Relaxed structures from a DFT study of the reaction SiCl2(g) + Cl* → SiCl3* (insertion in a surface bond) at a surface Ge atom on Cl-covered Ge(110)

They can include metastable forms and reference structures, such as a clean host or a free molecule. Learned potentials proposed many of the starting structures, and made any amorphous part.

A slab (Cl14Ge60H12Si), relaxed in r2SCAN+rVV10 with the first 24 atoms held:
87
Lattice="12.0007 0 0 0 11.3144 0 0 0 27.5" pbc="T T F"
H 0 0.889 6
H 4 0.889 6
H 8.001 0.889 6
H 2 3.354 6
H 6 3.354 6
H 10.001 3.354 6
H 0 6.546 6
H 4 6.546 6
H 8.001 6.546 6
H 2 9.011 6
H 6 9.011 6
H 10.001 9.011 6
Ge 0 0 7.257
Ge 4 0 7.257
Ge 8.001 0 7.257
Ge 2 4.243 7.257
Ge 6 4.243 7.257
Ge 10.001 4.243 7.257
Ge 0 5.657 7.257
Ge 4 5.657 7.257
Ge 8.001 5.657 7.257
Ge 2 9.9 7.257
Ge 6 9.9 7.257
Ge 10.001 9.9 7.257
Ge 0 1.422 9.219
Ge 4 1.422 9.22
Ge 8.001 1.422 9.22
Ge 0 7.078 9.221
Ge 4 7.08 9.217
Ge 8.001 7.078 9.22
Ge 2 2.831 9.251
Ge 6.001 2.832 9.251
Ge 10.001 2.833 9.253
Ge 2 8.489 9.252
Ge 6.001 8.489 9.251
Ge 10.001 8.488 9.251
Ge 0 5.656 11.195
Ge 4 5.654 11.185
Ge 8.001 5.656 11.193
Ge -0.001 11.311 11.188
Ge 4 11.31 11.189
Ge 8.002 11.311 11.19
Ge 1.999 4.248 11.258
Ge 6.002 4.248 11.259
Ge 10 4.248 11.263
Ge 1.999 9.904 11.261
Ge 6.001 9.905 11.26
Ge 10.001 9.903 11.258
Ge 4.001 1.433 13.144
Ge 8.004 1.431 13.148
Ge 11.998 1.433 13.143
Ge 3.999 7.098 13.134
Ge 8.001 7.097 13.147
Ge -0.001 7.093 13.152
Ge 1.999 2.81 13.261
Ge 6.003 2.81 13.262
Ge 10 2.818 13.274
Ge 1.998 8.477 13.273
Ge 6.001 8.477 13.271
Ge 10.002 8.478 13.27
Ge 3.999 5.626 15.038
Ge 8.001 5.657 15.078
Ge 11.998 5.651 15.084
Ge 0.002 11.309 15.075
Ge 4.002 11.309 15.075
Ge 8.001 11.305 15.08
Ge 1.992 4.308 15.214
Ge 6.008 4.311 15.215
Ge 9.997 4.318 15.235
Ge 2.002 9.977 15.231
Ge 5.999 9.974 15.23
Ge 10.004 9.975 15.229
Cl 0 1.231 16.825
Cl 4.004 1.217 16.833
Cl 7.991 1.216 16.837
Cl 4.002 6.877 16.795
Cl 7.976 6.863 16.846
Cl 0.025 6.849 16.856
Cl 2.019 3.775 17.3
Cl 5.986 3.78 17.301
Cl 9.979 3.771 17.314
Cl 2.014 9.414 17.303
Cl 5.991 9.416 17.305
Cl 10.02 9.405 17.3
Si 3.913 5.74 19.74
Cl 2.206 6.927 19.969
Cl 5.437 7.126 20.104

A slab (Cl14Ge60H12Si), relaxed in r2SCAN+rVV10 with the first 24 atoms held:
87
Lattice="12.0007 0 0 0 11.3144 0 0 0 27.5" pbc="T T F"
H 0 0.889 6
H 4 0.889 6
H 8.001 0.889 6
H 2 3.354 6
H 6 3.354 6
H 10.001 3.354 6
H 0 6.546 6
H 4 6.546 6
H 8.001 6.546 6
H 2 9.011 6
H 6 9.011 6
H 10.001 9.011 6
Ge 0 0 7.257
Ge 4 0 7.257
Ge 8.001 0 7.257
Ge 2 4.243 7.257
Ge 6 4.243 7.257
Ge 10.001 4.243 7.257
Ge 0 5.657 7.257
Ge 4 5.657 7.257
Ge 8.001 5.657 7.257
Ge 2 9.9 7.257
Ge 6 9.9 7.257
Ge 10.001 9.9 7.257
Ge 2 2.821 9.219
Ge 6.001 2.821 9.218
Ge 10.001 2.822 9.221
Ge 2 8.478 9.22
Ge 6.001 8.479 9.221
Ge 10.001 8.477 9.219
Ge 0 1.412 9.252
Ge 4 1.411 9.252
Ge 8.001 1.411 9.252
Ge 0 7.068 9.252
Ge 4 7.069 9.25
Ge 8.001 7.068 9.252
Ge 2 4.245 11.19
Ge 6.002 4.245 11.187
Ge 10.001 4.245 11.194
Ge 2 9.903 11.191
Ge 6.001 9.903 11.192
Ge 10.001 9.902 11.188
Ge 0 5.653 11.263
Ge 4.001 5.651 11.257
Ge 8.001 5.653 11.263
Ge -0.001 11.31 11.26
Ge 4 11.309 11.261
Ge 8.002 11.31 11.261
Ge 1.999 2.803 13.142
Ge 6.003 2.802 13.137
Ge 2 8.467 13.147
Ge 6.002 8.469 13.15
Ge 10.001 8.468 13.143
Ge 10.002 2.81 13.153
Ge 4.001 1.425 13.269
Ge 8.004 1.424 13.272
Ge 11.999 1.423 13.272
Ge -0.001 7.086 13.271
Ge 4.001 7.088 13.26
Ge 8.001 7.087 13.271
Ge 1.993 4.253 15.064
Ge 6.008 4.25 15.057
Ge 10.001 4.254 15.083
Ge 2.004 9.907 15.079
Ge 5.998 9.908 15.083
Ge 10.001 9.905 15.076
Ge 4.002 5.574 15.201
Ge 8.001 5.59 15.229
Ge 11.999 5.591 15.232
Ge 0.001 11.237 15.23
Ge 4.001 11.245 15.23
Ge 8.001 11.239 15.232
Cl 1.999 3.044 16.834
Cl 6.004 3.028 16.82
Cl 9.996 3.038 16.844
Cl 2.012 8.684 16.837
Cl 5.992 8.691 16.845
Cl 10.001 8.665 16.822
Cl 0.005 0.483 17.306
Cl 3.996 0.497 17.304
Cl 8.005 0.477 17.309
Cl 0.022 6.128 17.313
Cl 4.006 6.128 17.289
Cl 7.973 6.126 17.31
Si 4.009 3.879 19.722
Cl 5.692 4.975 20.292
Cl 2.463 5.122 20.376
